Relaxed point defects in SnCd3Te5 (P1)

Each is one defect in a periodic cell, named by the atoms that it adds and removes. Nearby atoms may have rearranged, and its site needn't be the most stable one. Unless it was free, the lattice is the bulk crystal's, which may come from another functional.

One interstitial Cu atom (Cd18CuSn6Te30), relaxed in r2SCAN+rVV10 with the lattice free:
55
Lattice="3.9295 3.2575 -10.667 3.9404 -9.8345 -5.3514 -19.4913 -3.2176 10.7309" pbc="T T T"
Te 6.697 -6.395 -13.935
Cd 4.033 -7.072 -13.805
Te 2.588 -6.829 -11.382
Te 3.943 0.92 -11.29
Cu 2.684 -4.368 -10.636
Te -1.242 -7.646 -9.357
Cd -1.265 -4.92 -8.425
Te 1.43 -4.179 -8.407
Cd 1.406 -1.574 -7.339
Te -4.918 -8.489 -6.997
Te 2.813 -8.547 -6.981
Te -3.653 -0.87 -6.993
Cd -5.085 -5.684 -6.592
Cd 2.727 -5.775 -6.513
Te -2.537 -4.542 -5.941
Te -1.537 -9.086 -5.084
Te -9.293 -9.002 -5.052
Te -0.247 -1.401 -5.06
Sn -1.285 -6.422 -4.294
Sn -9.079 -6.371 -4.216
Sn -0.048 1.257 -4.22
Te -6.438 -5.415 -4.01
Te 1.358 -5.421 -3.986
Te -5.071 -9.598 -3.273
Te -3.774 -1.96 -3.262
Cd -7.734 -10.336 -3.067
Cd 1.368 -2.654 -3.079
Cd -6.436 -2.669 -3.035
Cd -12.824 -7.085 -2.068
Cd -5.186 -7.125 -2.035
Cd -3.839 0.529 -2.025
Cd -11.578 0.573 -1.983
Te -2.483 -6.223 -1.723
Te -10.127 -6.306 -1.633
Cd -2.552 -3.412 -1.251
Cd -10.344 -3.503 -1.229
Te -9.048 -9.976 -0.595
Te -7.785 -2.347 -0.582
Te -14.365 -6.853 0.329
Te -6.75 -6.836 0.289
Sn -14.348 -4.153 1.129
Sn -6.549 -4.185 1.083
Te -3.886 -3.263 1.321
Te -11.673 -3.248 1.349
Te -12.92 -10.871 1.36
Te -10.243 -7.4 2.123
Cd -12.868 -8.188 2.406
Cd -10.308 -4.893 3.325
Te -15.364 -4.111 3.736
Cd -7.901 -1.344 4.049
Cd -15.54 -1.304 4.137
Te -14.253 -7.774 4.804
Te -11.935 -4.633 5.627
Sn -11.774 -1.988 6.428
Te -15.453 -5.191 7.478
